Relaxed structures: Fd-3m LaNi2(111) on Fm-3m YSb(100)

5 cells of LaNi2(111) on 6 of YSb(100), with [1-21] along [011]; the film is strained by +2.1% and −1.7% in the plane and −0.1% along its normal. The learned potential PET-MAD placed the film on the substrate, for up to three pairs of terminations. DFT then relaxed up to 6 Å on each side of the interface, with the rest of the substrate held and the rest of the film rigid, and the same atoms of each slab alone.

The interface (30 La, 60 Ni, 24 Sb and 24 Y atoms), relaxed in r2SCAN+rVV10:
138
Lattice="-8.7574 0 0 -4.3787 -13.136 0 0 0 38.4" pbc="T T F"
Sb -8.76 -13.128 7.335
Sb -4.381 -13.128 7.335
Sb -8.76 -8.75 7.335
Sb -4.381 -8.75 7.335
Sb -8.76 -4.371 7.335
Sb -4.381 -4.371 7.335
Y -10.95 -10.938 7.584
Y -6.572 -10.938 7.584
Y -6.572 -6.559 7.584
Y -2.193 -6.559 7.584
Y -6.572 -2.181 7.584
Y -2.193 -2.181 7.584
Y -8.757 -13.13 10.493
Y -4.378 -13.13 10.493
Y -8.757 -8.751 10.493
Y -4.378 -8.751 10.493
Y -8.757 -4.372 10.493
Y -4.378 -4.372 10.493
Sb -10.948 -10.94 10.573
Sb -6.569 -10.94 10.573
Sb -6.569 -6.561 10.573
Sb -2.191 -6.561 10.573
Sb -6.569 -2.183 10.573
Sb -2.191 -2.183 10.573
Sb -13.091 -13.13 13.595
Sb -8.747 -13.122 13.63
Sb -8.713 -8.758 13.598
Sb -4.368 -8.766 13.627
Y -10.92 -6.566 13.557
Sb -8.71 -4.376 13.607
Sb -4.375 -4.376 13.613
Y -2.162 -2.185 13.555
Y -6.533 -10.957 13.659
Y -10.911 -10.93 13.661
Y -6.531 -6.571 13.677
Y -6.531 -2.18 13.677
Sb -10.942 -6.56 16.54
Sb -2.184 -2.196 16.534
Y -8.768 -8.736 16.609
Y -4.319 -4.376 16.625
Y -0.013 -0.023 16.605
Y -4.345 -8.732 16.677
Y -8.836 -4.381 16.656
Y -4.341 -0.026 16.683
Sb -6.491 -11.023 16.897
Sb -10.871 -10.87 16.908
Sb -6.533 -6.589 17.059
Sb -6.535 -2.169 17.062
Ni -5.441 -12.208 19.273
Ni -9.818 -9.714 19.274
Ni -5.311 -7.058 19.324
Ni -5.305 -1.73 19.325
Ni -9.608 -4.395 19.478
La -11.222 -12.467 19.616
La -6.839 -9.461 19.619
La -11.07 -7.022 19.58
La -6.81 -4.386 19.579
La -2.305 -1.773 19.578
Ni -9.064 -11.004 21.247
Ni -9.048 -8.366 21.228
Ni -4.626 -8.367 21.23
Ni -4.655 -5.668 21.232
Ni -4.654 -3.126 21.23
Ni -4.625 -0.421 21.228
Ni -0.294 -0.423 21.228
Ni -6.898 -12.232 21.258
Ni -4.685 -10.924 21.252
Ni -11.276 -9.697 21.258
Ni -6.863 -6.998 21.303
Ni -9.022 -5.762 21.334
Ni -2.505 -4.399 21.277
Ni -9.021 -3.032 21.334
Ni -6.864 -1.792 21.304
La -11.282 -12.256 22.805
La -6.904 -9.674 22.807
La -2.525 -7.021 22.772
La -6.884 -4.397 22.824
La -2.528 -1.773 22.77
Ni -8.39 -12.283 23.347
Ni -4.012 -9.644 23.347
Ni -8.38 -7.059 23.354
Ni -4.005 -4.396 23.357
Ni -8.382 -1.734 23.353
La -5.495 -12.284 23.823
La -9.875 -9.644 23.822
La -5.478 -7.041 23.818
La -5.479 -1.747 23.818
La -9.877 -4.394 23.86
Ni -9.848 -12.277 25.426
Ni -12.03 -10.962 25.426
Ni -7.656 -10.964 25.422
Ni -5.469 -9.65 25.426
Ni -7.651 -8.335 25.426
Ni -3.277 -8.336 25.422
Ni -9.848 -7.022 25.426
Ni -7.656 -5.709 25.422
Ni -3.272 -5.707 25.426
Ni -5.469 -4.395 25.426
Ni -7.651 -3.08 25.426
Ni -3.277 -3.082 25.422
Ni -1.09 -1.768 25.426
Ni -7.656 -0.455 25.422
Ni -3.272 -0.453 25.426
La -5.459 -12.276 26.985
La -9.838 -9.649 26.985
La -5.459 -7.022 26.985
La -9.838 -4.395 26.985
La -5.459 -1.768 26.985
Ni -11.32 -12.278 27.488
Ni -6.941 -9.651 27.488
Ni -2.563 -7.024 27.488
Ni -6.941 -4.396 27.488
Ni -2.563 -1.769 27.488
La -8.422 -12.276 27.99
La -4.043 -9.649 27.99
La -8.422 -7.022 27.99
La -4.043 -4.395 27.99
La -8.422 -1.768 27.99
Ni -12.782 -12.275 29.587
Ni -10.613 -10.989 29.572
Ni -6.232 -10.932 29.575
Ni -8.404 -9.648 29.587
Ni -6.234 -8.361 29.572
Ni -10.61 -8.305 29.575
Ni -4.025 -7.02 29.587
Ni -10.613 -5.734 29.572
Ni -6.232 -5.678 29.575
Ni -8.404 -4.393 29.587
Ni -6.234 -3.107 29.572
Ni -1.853 -3.05 29.575
Ni -4.025 -1.766 29.587
Ni -1.855 -0.48 29.572
Ni -6.232 -0.423 29.575
La -8.363 -12.262 31.096
La -3.984 -9.634 31.096
La -8.363 -7.007 31.096
La -3.984 -4.38 31.096
La -8.363 -1.753 31.096

The strained slab of Fd-3m LaNi2(111) alone (30 La and 60 Ni atoms), relaxed in r2SCAN+rVV10:
90
Lattice="-8.7574 0 0 -4.3787 -13.136 0 0 0 25.6" pbc="T T F"
La -8.412 -6.903 6.477
La -3.252 -6.995 6.724
La -6.618 -3.732 6.771
La -10.894 -11.964 6.999
La -6.812 -9.974 7.004
Ni -9.588 -9.339 7.028
Ni -9.711 -4.791 7.043
La -2.394 -2.336 6.959
Ni -5.746 -6.842 7.072
Ni -5.181 -1.679 7.137
Ni -5.317 -12.338 7.811
Ni -4.391 -10.506 8.604
Ni -8.882 -1.061 8.595
Ni -7.368 -12.315 8.657
Ni -11.178 -9.361 8.774
Ni -4.675 -8.197 8.794
Ni -4.678 -5.551 8.801
Ni -2.483 -4.424 8.842
Ni -8.941 -3.356 8.803
Ni -9.231 -10.913 8.893
Ni -4.47 -3.047 8.921
Ni -6.789 -1.924 8.884
Ni -8.852 -8.425 9.041
Ni -6.878 -7.17 9.05
Ni -8.986 -5.856 9.026
Ni -4.998 -0.276 8.973
La -2.453 -6.972 10.21
La -6.755 -4.48 10.254
La -11.904 -12.317 10.403
La -2.224 -1.227 10.371
La -6.525 -10.293 10.461
Ni -8.514 -12.253 10.936
Ni -3.868 -9.551 10.89
Ni -3.899 -4.351 10.933
Ni -8.29 -1.906 10.901
Ni -8.318 -7.076 11.021
La -9.772 -9.696 11.371
La -5.467 -7.143 11.38
La -9.845 -4.319 11.389
La -5.378 -1.716 11.379
Ni -9.812 -12.278 12.968
Ni -11.994 -10.963 12.968
Ni -7.62 -10.965 12.964
Ni -5.433 -9.651 12.968
Ni -7.615 -8.336 12.968
Ni -3.241 -8.338 12.964
Ni -9.812 -7.024 12.968
Ni -7.62 -5.711 12.964
Ni -3.237 -5.709 12.968
Ni -5.433 -4.397 12.968
Ni -7.615 -3.081 12.968
Ni -3.241 -3.083 12.964
Ni -1.055 -1.769 12.968
Ni -7.62 -0.456 12.964
Ni -3.237 -0.454 12.968
La -5.424 -12.278 14.527
La -9.802 -9.651 14.527
La -5.424 -7.023 14.527
La -9.802 -4.396 14.527
La -5.424 -1.769 14.527
Ni -11.284 -12.279 15.03
Ni -6.906 -9.652 15.03
Ni -2.527 -7.025 15.03
Ni -6.906 -4.398 15.03
Ni -2.527 -1.771 15.03
La -8.386 -12.278 15.532
La -4.008 -9.651 15.532
La -8.386 -7.023 15.532
La -4.008 -4.396 15.532
La -8.386 -1.769 15.532
Ni -12.747 -12.276 17.129
Ni -10.577 -10.99 17.114
Ni -6.196 -10.933 17.117
Ni -8.368 -9.649 17.129
Ni -6.198 -8.363 17.114
Ni -10.575 -8.306 17.117
Ni -3.989 -7.022 17.129
Ni -10.577 -5.736 17.114
Ni -6.196 -5.679 17.117
Ni -8.368 -4.394 17.129
Ni -6.198 -3.108 17.114
Ni -1.817 -3.052 17.117
Ni -3.989 -1.767 17.129
Ni -1.82 -0.481 17.114
Ni -6.196 -0.425 17.117
La -8.327 -12.263 18.637
La -3.948 -9.636 18.637
La -8.327 -7.009 18.637
La -3.948 -4.381 18.637
La -8.327 -1.754 18.637

The interface (30 La, 60 Ni, 24 Sb and 24 Y atoms), relaxed in r2SCAN+rVV10:
138
Lattice="-8.7574 0 0 -4.3787 -13.136 0 0 0 38.4" pbc="T T F"
Sb -8.76 -13.128 7.074
Sb -4.381 -13.128 7.074
Sb -8.76 -8.75 7.074
Sb -4.381 -8.75 7.074
Sb -8.76 -4.371 7.074
Sb -4.381 -4.371 7.074
Y -10.95 -10.938 7.323
Y -6.572 -10.938 7.323
Y -6.572 -6.559 7.323
Y -2.193 -6.559 7.323
Y -6.572 -2.181 7.323
Y -2.193 -2.181 7.323
Y -8.757 -13.13 10.232
Y -4.378 -13.13 10.232
Y -8.757 -8.751 10.232
Y -4.378 -8.751 10.232
Y -8.757 -4.372 10.232
Y -4.378 -4.372 10.232
Sb -10.948 -10.94 10.312
Sb -6.569 -10.94 10.312
Sb -6.569 -6.561 10.312
Sb -2.191 -6.561 10.312
Sb -6.569 -2.183 10.312
Sb -2.191 -2.183 10.312
Sb -8.773 -13.124 13.336
Sb -4.376 -13.124 13.336
Sb -8.765 -8.748 13.328
Sb -4.385 -8.746 13.334
Sb -8.761 -4.364 13.32
Sb -4.389 -4.366 13.316
Y -2.196 -2.173 13.346
Y -10.955 -10.934 13.402
Y -6.574 -10.933 13.351
Y -6.576 -6.552 13.391
Y -2.195 -6.562 13.366
Y -6.576 -2.177 13.401
Y -8.754 -13.118 16.301
Y -4.402 -13.12 16.301
Y -8.746 -8.73 16.288
Y -4.414 -8.723 16.302
Y -8.791 -4.376 16.274
Y -4.365 -4.373 16.265
Sb -6.579 -10.925 16.495
Sb -2.2 -6.558 16.547
Sb -2.2 -2.167 16.474
Sb -10.962 -10.906 16.749
Sb -6.585 -6.528 16.681
Sb -6.583 -2.169 16.805
La -6.492 -4.403 19.44
La -10.843 -12.825 19.563
La -10.839 -7.679 19.608
La -6.539 -10.735 19.69
La -2.172 -2.528 19.65
Ni -4.007 -4.317 21.25
Ni -8.457 -4.239 21.224
Ni -4.073 -1.589 21.247
Ni -8.404 -12.185 21.288
Ni -4.047 -12.137 21.271
Ni -10.6 -10.809 21.321
Ni -4.016 -9.552 21.292
Ni -8.444 -9.51 21.281
Ni -6.209 -8.284 21.288
Ni -8.409 -6.943 21.306
Ni -3.99 -6.915 21.262
Ni -10.585 -5.538 21.267
Ni -6.236 -2.836 21.325
Ni -8.425 -1.627 21.302
Ni -1.852 -0.294 21.285
La -6.159 -5.716 22.56
La -6.127 -10.889 22.823
La -10.53 -8.301 22.771
La -1.802 -3.054 22.793
La -6.13 -0.41 22.78
Ni -7.632 -8.302 23.347
Ni -12.025 -10.924 23.363
Ni -3.247 -5.671 23.356
Ni -7.665 -3.055 23.356
Ni -3.258 -0.42 23.363
La -9.104 -10.923 23.897
La -4.732 -8.249 23.886
La -9.063 -5.686 23.874
La -4.775 -3.115 23.884
La -0.357 -0.435 23.87
Ni -11.289 -12.234 25.434
Ni -6.914 -12.236 25.43
Ni -4.728 -10.922 25.434
Ni -11.293 -9.609 25.43
Ni -6.91 -9.607 25.434
Ni -9.106 -8.295 25.434
Ni -6.914 -6.982 25.43
Ni -2.531 -6.98 25.434
Ni -4.728 -5.668 25.434
Ni -6.91 -4.353 25.434
Ni -2.536 -4.355 25.43
Ni -9.106 -3.041 25.434
Ni -6.914 -1.727 25.43
Ni -2.531 -1.726 25.434
Ni -4.728 -0.413 25.434
La -9.097 -10.924 27.011
La -4.718 -8.297 27.011
La -9.097 -5.67 27.011
La -4.718 -3.043 27.011
La -0.34 -0.415 27.011
Ni -6.201 -10.925 27.461
Ni -10.579 -8.298 27.461
Ni -6.201 -5.671 27.461
Ni -1.822 -3.043 27.461
Ni -6.201 -0.416 27.461
La -12.052 -10.926 28.088
La -7.673 -8.299 28.088
La -3.294 -5.671 28.088
La -7.673 -3.044 28.088
La -3.294 -0.417 28.088
Ni -9.907 -12.307 29.548
Ni -5.529 -12.165 29.547
Ni -7.65 -10.924 29.547
Ni -5.528 -9.68 29.548
Ni -9.908 -9.538 29.547
Ni -3.271 -8.297 29.547
Ni -9.907 -7.053 29.548
Ni -5.529 -6.911 29.547
Ni -7.65 -5.67 29.547
Ni -5.528 -4.426 29.548
Ni -9.908 -4.284 29.547
Ni -3.271 -3.043 29.547
Ni -1.15 -1.799 29.548
Ni -5.529 -1.656 29.547
Ni -7.65 -0.415 29.547
Ni -9.208 -10.918 31.298
Ni -4.829 -8.291 31.298
Ni -9.208 -5.664 31.298
Ni -4.829 -3.037 31.298
Ni -0.45 -0.41 31.298
La -12.082 -10.917 31.377
La -7.703 -8.29 31.377
La -3.325 -5.663 31.377
La -7.703 -3.036 31.377
La -3.325 -0.408 31.377

The strained slab of Fd-3m LaNi2(111) alone (30 La and 60 Ni atoms), relaxed in r2SCAN+rVV10:
90
Lattice="-8.7574 0 0 -4.3787 -13.136 0 0 0 25.6" pbc="T T F"
La -6.865 -4.293 6.785
La -11.027 -12.881 7.026
La -10.677 -7.405 6.991
La -2.193 -2.305 7.01
La -6.704 -10.541 7.051
Ni -8.438 -12.135 8.622
Ni -4.108 -12.112 8.62
Ni -10.648 -10.817 8.618
Ni -8.505 -9.48 8.589
Ni -4.059 -9.542 8.645
Ni -6.256 -8.292 8.603
Ni -8.428 -6.92 8.594
Ni -3.985 -6.947 8.601
Ni -1.889 -5.469 8.594
Ni -4.064 -4.259 8.613
Ni -8.528 -4.203 8.583
Ni -6.27 -2.825 8.604
Ni -8.467 -1.626 8.6
Ni -4.106 -1.585 8.575
Ni -1.905 -0.256 8.613
La -6.181 -5.706 9.855
La -10.609 -8.281 10.13
La -6.167 -10.865 10.193
La -1.875 -3.017 10.184
La -6.166 -0.374 10.183
Ni -12.056 -10.905 10.712
Ni -7.687 -8.278 10.692
Ni -3.293 -5.651 10.7
Ni -7.697 -3.025 10.702
Ni -3.307 -0.397 10.708
La -9.154 -10.883 11.23
La -4.794 -8.229 11.234
La -9.096 -5.667 11.213
La -4.85 -3.112 11.221
La -0.402 -0.408 11.213
Ni -11.342 -12.203 12.781
Ni -6.968 -12.205 12.777
Ni -4.782 -10.891 12.781
Ni -11.347 -9.578 12.777
Ni -6.964 -9.576 12.781
Ni -9.16 -8.264 12.781
Ni -6.968 -6.95 12.777
Ni -2.585 -6.949 12.781
Ni -4.782 -5.636 12.781
Ni -6.964 -4.321 12.781
Ni -2.589 -4.323 12.777
Ni -9.16 -3.009 12.781
Ni -6.968 -1.696 12.777
Ni -2.585 -1.694 12.781
Ni -4.782 -0.382 12.781
La -9.151 -10.893 14.358
La -4.772 -8.266 14.358
La -9.151 -5.638 14.358
La -4.772 -3.011 14.358
La -0.393 -0.384 14.358
Ni -6.255 -10.894 14.808
Ni -10.633 -8.266 14.808
Ni -6.255 -5.639 14.808
Ni -1.876 -3.012 14.808
Ni -6.255 -0.385 14.808
La -12.105 -10.894 15.435
La -7.727 -8.267 15.435
La -3.348 -5.64 15.435
La -7.727 -3.013 15.435
La -3.348 -0.385 15.435
Ni -9.961 -12.276 16.895
Ni -5.583 -12.134 16.894
Ni -7.704 -10.893 16.894
Ni -5.582 -9.649 16.895
Ni -9.962 -9.506 16.894
Ni -3.325 -8.266 16.894
Ni -9.961 -7.022 16.895
Ni -5.583 -6.879 16.894
Ni -7.704 -5.638 16.894
Ni -5.582 -4.394 16.895
Ni -9.962 -4.252 16.894
Ni -3.325 -3.011 16.894
Ni -1.203 -1.767 16.895
Ni -5.583 -1.625 16.894
Ni -7.704 -0.384 16.894
Ni -9.261 -10.887 18.645
Ni -4.883 -8.26 18.645
Ni -9.261 -5.633 18.645
Ni -4.883 -3.006 18.645
Ni -0.504 -0.378 18.645
La -12.136 -10.886 18.724
La -7.757 -8.259 18.724
La -3.379 -5.631 18.724
La -7.757 -3.004 18.724
La -3.378 -0.377 18.724
